Relaxed structures: Ta8Nb3

Biaxial strain was applied to Ta8Nb3 in the (001) plane. Positive strain is tensile. Indices refer to the conventional cell of the ordered crystal (C2/m). On the cubic axes of the simpler crystal in which Nb and Ta aren't told apart, (001) is of the type {311}. The atoms and the rest of the lattice relaxed, so that the only stress is the imposed one.

Ta8Nb3 (C2/m), relaxed in PBEsol (VASP):
{"group": "C2/m", "cell": {"a": 15.421, "b": 4.624, "c": 5.438, "beta": 90.01}, "sites": [["Nb", "2a", 0, 0, 0], ["Nb", "4i", 0.1377, 0.5, 0.8185], ["Ta", "4i", 0.0442, 0.5, 0.2696], ["Ta", "4i", 0.0913, 0, 0.5489], ["Ta", "4i", 0.1815, 0, 0.0901], ["Ta", "4i", 0.2257, 0.5, 0.3669]]}

Ta8Nb3 (C2/m), -1% biaxial strain in the (001) plane, relaxed in r2SCAN (VASP):
{"group": "C2/m", "cell": {"a": 15.385, "b": 4.616, "c": 5.552, "beta": 90.19}, "sites": [["Nb", "2a", 0, 0, 0], ["Nb", "4i", 0.1381, 0.5, 0.182], ["Ta", "4i", 0.0438, 0.5, 0.7308], ["Ta", "4i", 0.0915, 0, 0.4521], ["Ta", "4i", 0.1813, 0, 0.9104], ["Ta", "4i", 0.2254, 0.5, 0.6334]]}

Ta8Nb3 (C2/m), -1% biaxial strain in the (001) plane, relaxed in PBEsol (VASP):
{"group": "C2/m", "cell": {"a": 15.266, "b": 4.578, "c": 5.501, "beta": 90.1}, "sites": [["Nb", "2a", 0, 0, 0], ["Nb", "4i", 0.1378, 0.5, 0.8181], ["Ta", "4i", 0.044, 0.5, 0.2696], ["Ta", "4i", 0.0913, 0, 0.548], ["Ta", "4i", 0.1814, 0, 0.0897], ["Ta", "4i", 0.2257, 0.5, 0.3663]]}

Ta8Nb3 (C2/m), -2% biaxial strain in the (001) plane, relaxed in r2SCAN (VASP):
{"group": "C2/m", "cell": {"a": 15.229, "b": 4.569, "c": 5.618, "beta": 90.17}, "sites": [["Nb", "2a", 0, 0, 0], ["Nb", "4i", 0.1382, 0.5, 0.1825], ["Ta", "4i", 0.0436, 0.5, 0.7311], ["Ta", "4i", 0.0915, 0, 0.4529], ["Ta", "4i", 0.1813, 0, 0.911], ["Ta", "4i", 0.2252, 0.5, 0.634]]}

Ta8Nb3 (C2/m), -2% biaxial strain in the (001) plane, relaxed in PBEsol (VASP):
{"group": "C2/m", "cell": {"a": 15.112, "b": 4.532, "c": 5.566, "beta": 90.12}, "sites": [["Nb", "2a", 0, 0, 0], ["Nb", "4i", 0.1379, 0.5, 0.8178], ["Ta", "4i", 0.0438, 0.5, 0.2695], ["Ta", "4i", 0.0914, 0, 0.5473], ["Ta", "4i", 0.1813, 0, 0.0892], ["Ta", "4i", 0.2256, 0.5, 0.3658]]}

Ta8Nb3 (C2/m), -3% biaxial strain in the (001) plane, relaxed in r2SCAN (VASP):
{"group": "C2/m", "cell": {"a": 15.074, "b": 4.523, "c": 5.687, "beta": 90.15}, "sites": [["Nb", "2a", 0, 0, 0], ["Nb", "4i", 0.1382, 0.5, 0.1829], ["Ta", "4i", 0.0434, 0.5, 0.7312], ["Ta", "4i", 0.0916, 0, 0.4539], ["Ta", "4i", 0.1812, 0, 0.9116], ["Ta", "4i", 0.2252, 0.5, 0.6346]]}

Ta8Nb3 (C2/m), -3% biaxial strain in the (001) plane, relaxed in PBEsol (VASP):
{"group": "C2/m", "cell": {"a": 14.958, "b": 4.486, "c": 5.636, "beta": 90.09}, "sites": [["Nb", "2a", 0, 0, 0], ["Nb", "4i", 0.138, 0.5, 0.8174], ["Ta", "4i", 0.0436, 0.5, 0.2692], ["Ta", "4i", 0.0915, 0, 0.5465], ["Ta", "4i", 0.1812, 0, 0.0887], ["Ta", "4i", 0.2255, 0.5, 0.3652]]}

Ta8Nb3 (C2/m), -3% biaxial strain in the (001) plane, other dimensions held, relaxed in r2SCAN (VASP):
{"group": "C2/m", "cell": {"a": 15.074, "b": 4.523, "c": 5.489, "beta": 90.2}, "sites": [["Nb", "2a", 0, 0, 0], ["Nb", "4i", 0.1381, 0.5, 0.1819], ["Ta", "4i", 0.0437, 0.5, 0.7311], ["Ta", "4i", 0.0914, 0, 0.4517], ["Ta", "4i", 0.1812, 0, 0.9108], ["Ta", "4i", 0.2253, 0.5, 0.6336]]}

Ta8Nb3 (C2/m), -3% biaxial strain in the (001) plane, other dimensions held, relaxed in PBEsol (VASP):
{"group": "C2/m", "cell": {"a": 14.958, "b": 4.486, "c": 5.437, "beta": 90.01}, "sites": [["Nb", "2a", 0, 0, 0], ["Nb", "4i", 0.1377, 0.5, 0.8181], ["Ta", "4i", 0.0439, 0.5, 0.2693], ["Ta", "4i", 0.0913, 0, 0.5485], ["Ta", "4i", 0.1813, 0, 0.0894], ["Ta", "4i", 0.2257, 0.5, 0.3663]]}
